Relaxed structures from a DFT study of interstitial Cu at the stacking fault (4,1) on (0001) in SiC (P63mc); 4H polytype

They can include metastable forms, forms that only their symmetry keeps from distorting, and reference structures, such as a clean host or a free molecule. Many lattices were held, and may come from another functional. Learned potentials proposed many of the starting structures, and made any amorphous part.

A periodic cell with the fault and a point defect at one site (108 C, 1 Cu and 108 Si atoms, charge +1), relaxed in r2SCAN:
217
Lattice="9.2277 -5.3276 0 0 10.6552 0 0 0 22.6585" pbc="T T T"
Si 4.614 -2.665 -0.002
Si 0 0 -0.001
Si 3.076 -0.001 -0.001
Si 6.152 0 -0.002
Si 1.538 2.664 -0.001
Si 4.614 2.664 -0.002
Si 7.69 2.663 -0.002
Si -0.001 5.328 -0.002
Si 3.076 5.327 -0.002
Si 6.152 5.328 -0.002
C 7.688 -2.663 1.892
C 0 0 1.894
C 3.076 0 1.894
C 6.152 0.001 1.893
C 9.227 -0.001 1.892
C 1.538 2.664 1.894
C 4.616 2.665 1.892
C 7.691 2.663 1.893
C 3.077 5.327 1.893
C 6.152 5.329 1.893
C 1.538 7.989 1.892
C 4.613 7.991 1.893
Si 6.15 -3.551 2.509
Si 9.225 -3.55 2.505
Si 4.615 -0.889 2.507
Si 7.688 -0.887 2.509
Si 3.079 1.778 2.506
Si 6.154 1.777 2.509
Si 1.538 4.441 2.507
Si 4.616 4.441 2.509
Si 7.689 4.439 2.507
Si 0 7.101 2.509
Si 3.076 7.101 2.509
Si 1.538 9.764 2.506
C 6.149 -3.55 4.401
C 9.223 -3.549 4.398
C 4.617 -0.889 4.399
C 7.687 -0.886 4.401
C 3.081 1.779 4.398
C 6.155 1.777 4.401
C 1.538 4.443 4.399
C 4.616 4.442 4.401
C 7.687 4.438 4.399
C 0 7.101 4.401
C 3.076 7.101 4.401
C 1.538 9.762 4.398
Si 6.153 -1.776 5.029
Si 9.226 -1.766 5.015
Si 1.538 0.888 4.99
Si 4.622 0.885 5.015
Si 7.69 0.888 5.029
Si 9.221 3.546 5.015
Si 3.077 3.561 5.015
Si 6.151 3.551 5.029
Si 1.538 6.217 5.029
Si 4.614 6.216 5.029
Si 7.681 6.212 5.015
Si 3.083 8.874 5.016
C 6.152 -1.775 6.93
C 9.221 -1.749 6.916
C 1.538 0.888 6.855
C 4.64 0.881 6.916
C 7.69 0.889 6.929
C 9.208 3.533 6.916
C 3.083 3.579 6.916
C 6.152 3.552 6.93
C 1.538 6.216 6.93
C 4.614 6.216 6.929
C 7.664 6.209 6.916
C 3.095 8.861 6.916
Si 9.146 -3.504 7.483
Si 3.158 1.824 7.483
Si 1.538 9.673 7.483
Si 4.619 -0.89 7.553
Si 7.68 -0.877 7.557
Si 6.166 1.78 7.558
Si 9.224 1.762 7.558
Si 1.538 4.446 7.553
Si 7.685 4.437 7.553
Si 4.624 4.451 7.558
Si 3.08 7.09 7.558
Si 6.138 7.108 7.557
Cu 1.538 0.887 8.83
C 4.639 -0.902 9.445
C 7.688 -0.882 9.448
C 6.157 1.775 9.448
C 9.224 1.772 9.448
C 4.616 4.445 9.448
C 7.664 4.426 9.444
C 1.538 4.469 9.445
C 3.079 7.1 9.448
C 6.146 7.103 9.448
C 9.161 -3.513 9.474
C 3.142 1.815 9.474
C 1.538 9.69 9.475
Si 7.657 -2.645 10.093
Si 6.163 0.006 10.083
Si 9.218 0.007 10.083
Si 4.646 2.683 10.094
Si 7.689 2.652 10.083
Si 3.086 5.335 10.083
Si 6.141 5.333 10.083
Si 1.538 7.955 10.094
Si 4.615 7.98 10.083
Si 3.161 -0.049 10.15
Si 1.538 2.763 10.15
Si 9.142 5.279 10.151
C 4.612 -2.663 11.968
C 7.682 -2.658 11.974
C 3.082 -0.003 11.998
C 6.151 0.003 11.968
C 9.227 0 11.968
C 1.538 2.673 11.998
C 4.621 2.669 11.975
C 7.691 2.664 11.968
C 3.077 5.327 11.968
C 6.152 5.33 11.968
C 9.22 5.325 11.998
C 1.538 7.984 11.975
Si 7.678 -4.431 12.613
Si 6.146 -1.772 12.605
Si 9.216 -1.768 12.612
Si 1.538 0.889 12.608
Si 4.625 0.896 12.613
Si 7.69 0.889 12.601
Si 3.087 3.559 12.613
Si 6.157 3.556 12.605
Si 1.538 6.21 12.605
Si 4.614 6.217 12.601
Si 0 8.867 12.613
Si 3.075 8.867 12.613
C 7.687 -4.437 14.489
C 6.149 -1.773 14.485
C 9.225 -1.774 14.488
C 1.538 0.889 14.485
C 4.617 0.891 14.489
C 7.69 0.889 14.483
C 3.079 3.554 14.489
C 6.154 3.554 14.485
C 1.538 6.213 14.485
C 4.614 6.216 14.483
C 0 8.877 14.489
C 3.076 8.877 14.488
Si 6.149 -3.549 15.12
Si 9.226 -3.55 15.12
Si 1.538 -0.889 15.12
Si 4.613 -0.887 15.12
Si 7.687 -0.886 15.12
Si 3.077 1.777 15.12
Si 6.154 1.778 15.12
Si 1.538 4.44 15.121
Si 4.617 4.442 15.12
Si 7.69 4.441 15.12
Si 0 7.101 15.12
Si 3.076 7.101 15.12
C 6.151 -3.551 17.006
C 1.538 -0.887 17.006
C 4.613 -0.887 17.006
C 7.689 -0.887 17.006
C 0 1.777 17.006
C 3.076 1.777 17.006
C 6.152 1.777 17.006
C 1.538 4.44 17.006
C 4.615 4.441 17.006
C 7.69 4.441 17.006
C 0 7.103 17.006
C 3.076 7.103 17.006
Si 7.689 -4.439 17.635
Si 3.076 -1.776 17.635
Si 6.151 -1.775 17.636
Si 1.538 0.889 17.635
Si 4.614 0.889 17.636
Si 7.69 0.889 17.636
Si 0 3.553 17.635
Si 3.076 3.553 17.636
Si 6.152 3.553 17.636
Si 1.538 6.216 17.636
Si 4.614 6.216 17.636
Si 0 8.88 17.635
C 7.69 -4.44 19.524
C 3.076 -1.776 19.524
C 6.152 -1.776 19.524
C 1.538 0.888 19.524
C 4.614 0.888 19.524
C 7.69 0.888 19.525
C 0 3.552 19.524
C 3.076 3.552 19.524
C 6.152 3.552 19.525
C 1.538 6.216 19.525
C 4.614 6.215 19.524
C 0 8.88 19.524
Si 6.152 -3.552 20.146
Si 1.538 -0.888 20.146
Si 4.614 -0.888 20.146
Si 7.69 -0.888 20.146
Si 0 1.776 20.146
Si 3.076 1.776 20.147
Si 6.152 1.776 20.146
Si 1.538 4.44 20.146
Si 4.614 4.44 20.146
Si 7.69 4.44 20.146
Si 0 7.104 20.146
Si 3.077 7.103 20.146
C 6.152 -3.552 22.031
C 1.538 -0.888 22.032
C 4.614 -0.889 22.032
C 7.689 -0.888 22.031
C 0 1.776 22.032
C 3.076 1.775 22.032
C 6.151 1.776 22.031
C 1.538 4.44 22.032
C 4.614 4.439 22.031
C 7.69 4.439 22.032
C 0 7.104 22.031
C 3.076 7.103 22.031
Si 7.689 -2.663 22.656
Si 1.538 7.99 22.656

A periodic cell with the fault and a point defect at one site (108 C, 1 Cu and 108 Si atoms, charge +1), relaxed in r2SCAN:
217
Lattice="9.2277 -5.3276 0 0 10.6552 0 0 0 22.6585" pbc="T T T"
Si 4.614 -2.664 0.006
Si 7.69 -2.663 0.006
Si 0.001 0 0.006
Si 3.077 0 0.006
Si 6.152 0 0.006
Si 1.539 2.664 0.006
Si 4.615 2.664 0.006
Si 7.691 2.664 0.006
Si 0.001 5.328 0.006
Si 3.077 5.328 0.006
Si 6.153 5.328 0.006
Si 1.539 7.992 0.006
C 4.614 -2.664 1.897
C 7.69 -2.663 1.897
C 0.001 0 1.898
C 3.076 0 1.898
C 6.152 0 1.898
C 1.538 2.664 1.898
C 4.615 2.664 1.898
C 7.691 2.664 1.897
C 0 5.328 1.897
C 3.076 5.328 1.898
C 6.153 5.328 1.897
C 1.539 7.992 1.897
Si 6.152 -3.551 2.515
Si 1.538 -0.888 2.516
Si 4.615 -0.888 2.516
Si 7.69 -0.888 2.516
Si 0 1.777 2.515
Si 3.077 1.776 2.515
Si 6.153 1.776 2.516
Si 1.538 4.441 2.515
Si 4.615 4.441 2.515
Si 7.69 4.44 2.516
Si 0.001 7.104 2.515
Si 3.076 7.104 2.516
C 6.152 -3.552 4.403
C 9.226 -3.552 4.404
C 4.615 -0.89 4.404
C 7.691 -0.888 4.404
C 3.076 1.776 4.405
C 6.154 1.776 4.404
C 1.537 4.441 4.404
C 4.615 4.441 4.404
C 7.69 4.439 4.404
C 0 7.104 4.403
C 3.076 7.104 4.404
C 1.537 9.766 4.404
Si 3.076 -1.776 5.028
Si 6.154 -1.777 5.028
Si 1.535 0.886 5.023
Si 4.617 0.886 5.023
Si 7.692 0.887 5.028
Si 0 3.552 5.028
Si 3.076 3.555 5.023
Si 6.153 3.552 5.028
Si 9.226 3.55 5.028
Si 1.538 6.218 5.028
Si 4.614 6.218 5.028
Si 7.688 6.214 5.028
C 3.076 -1.775 6.927
C 6.157 -1.779 6.924
C 1.533 0.885 6.919
C 4.619 0.885 6.919
C 7.695 0.885 6.924
C 9.223 3.549 6.924
C 0.001 3.551 6.927
C 3.076 3.557 6.919
C 6.151 3.551 6.927
C 1.539 6.221 6.924
C 4.614 6.221 6.924
C 7.686 6.212 6.924
Si 6.152 -3.552 7.546
Si 9.22 -3.556 7.532
Si 4.622 -0.893 7.532
Si 7.691 -0.889 7.547
Si 3.076 1.776 7.504
Si 6.16 1.772 7.532
Si 1.538 4.448 7.532
Si 4.615 4.448 7.532
Si 7.689 4.439 7.547
Si 0 7.103 7.546
Si 3.076 7.105 7.547
Si 1.531 9.762 7.532
C 6.152 -3.552 9.441
C 9.201 -3.56 9.428
C 4.634 -0.907 9.429
C 7.69 -0.889 9.443
C 3.076 1.775 9.359
C 6.179 1.767 9.428
C 7.69 4.439 9.442
C 1.532 4.466 9.428
C 4.621 4.466 9.428
C 0 7.103 9.441
C 3.076 7.103 9.442
C 1.518 9.748 9.428
Si 3.076 -0.098 9.997
Si 1.453 2.712 9.997
Si 4.699 2.712 9.997
Si 7.675 -2.661 10.071
Si 6.157 -0.004 10.068
Si 9.218 0.01 10.071
Si 7.705 2.667 10.071
Si 3.076 5.333 10.068
Si 6.162 5.338 10.071
Si 9.223 5.324 10.068
Si 1.534 7.977 10.071
Si 4.619 7.977 10.071
Cu 3.075 1.776 11.325
C 7.685 -2.665 11.962
C 3.076 -0.074 11.993
C 6.176 -0.014 11.96
C 9.226 0.004 11.962
C 1.474 2.7 11.993
C 4.677 2.7 11.992
C 7.695 2.662 11.962
C 6.154 5.332 11.962
C 9.204 5.313 11.959
C 3.076 5.356 11.96
C 1.535 7.987 11.962
C 4.618 7.987 11.962
Si 6.153 -1.788 12.597
Si 9.197 -1.758 12.607
Si 7.701 0.893 12.597
Si 6.183 3.569 12.607
Si 1.528 6.222 12.597
Si 4.624 6.222 12.597
Si 7.679 6.22 12.597
Si 3.076 8.843 12.607
Si -0.001 8.867 12.597
Si 1.454 0.839 12.664
Si 4.697 0.84 12.664
Si 3.076 3.648 12.665
C 7.691 -4.438 14.481
C 6.151 -1.777 14.481
C 9.221 -1.772 14.488
C 1.532 0.884 14.512
C 4.621 0.884 14.512
C 7.69 0.889 14.481
C 3.076 3.559 14.512
C 6.16 3.556 14.488
C 1.537 6.214 14.481
C 4.616 6.214 14.481
C 0.002 8.879 14.481
C 3.077 8.871 14.488
Si 6.152 -3.552 15.12
Si 9.217 -3.545 15.131
Si 4.614 -0.901 15.131
Si 7.685 -0.885 15.123
Si 3.077 1.776 15.127
Si 6.164 1.783 15.131
Si 1.527 4.446 15.131
Si 4.626 4.446 15.131
Si 7.696 4.443 15.123
Si 0.001 7.103 15.12
Si 3.076 7.097 15.123
Si 1.539 9.754 15.131
C 6.153 -3.552 17.006
C 9.226 -3.55 17.012
C 4.614 -0.891 17.012
C 7.688 -0.887 17.008
C 3.077 1.776 17.008
C 6.155 1.778 17.012
C 1.536 4.441 17.012
C 4.618 4.441 17.012
C 7.693 4.441 17.008
C 0.001 7.103 17.006
C 3.077 7.1 17.008
C 1.539 9.764 17.012
Si 7.69 -4.439 17.643
Si 6.153 -1.777 17.643
Si 9.226 -1.774 17.644
Si 1.538 0.887 17.642
Si 4.616 0.887 17.642
Si 7.692 0.888 17.643
Si 3.077 3.553 17.642
Si 6.156 3.553 17.644
Si 1.538 6.216 17.643
Si 4.615 6.216 17.643
Si 0.001 8.878 17.643
Si 3.077 8.876 17.644
C 7.69 -4.44 19.529
C 3.077 -1.777 19.529
C 6.153 -1.776 19.529
C 1.539 0.888 19.528
C 4.615 0.888 19.528
C 7.691 0.888 19.529
C 0 3.552 19.529
C 3.077 3.552 19.528
C 6.153 3.552 19.529
C 1.539 6.216 19.529
C 4.615 6.216 19.529
C 0.001 8.879 19.529
Si 6.153 -3.552 20.154
Si 1.539 -0.888 20.153
Si 4.615 -0.888 20.153
Si 7.69 -0.888 20.154
Si 0 1.776 20.153
Si 3.077 1.776 20.153
Si 6.153 1.776 20.153
Si 1.539 4.44 20.153
Si 4.615 4.44 20.153
Si 7.691 4.44 20.154
Si 0.001 7.104 20.154
Si 3.077 7.103 20.154
C 6.153 -3.551 22.036
C 1.539 -0.888 22.036
C 4.615 -0.888 22.036
C 7.69 -0.887 22.036
C 0.001 1.776 22.036
C 3.077 1.776 22.036
C 6.153 1.776 22.036
C 1.539 4.44 22.036
C 4.615 4.44 22.036
C 7.691 4.44 22.036
C 0.001 7.104 22.036
C 3.077 7.104 22.036
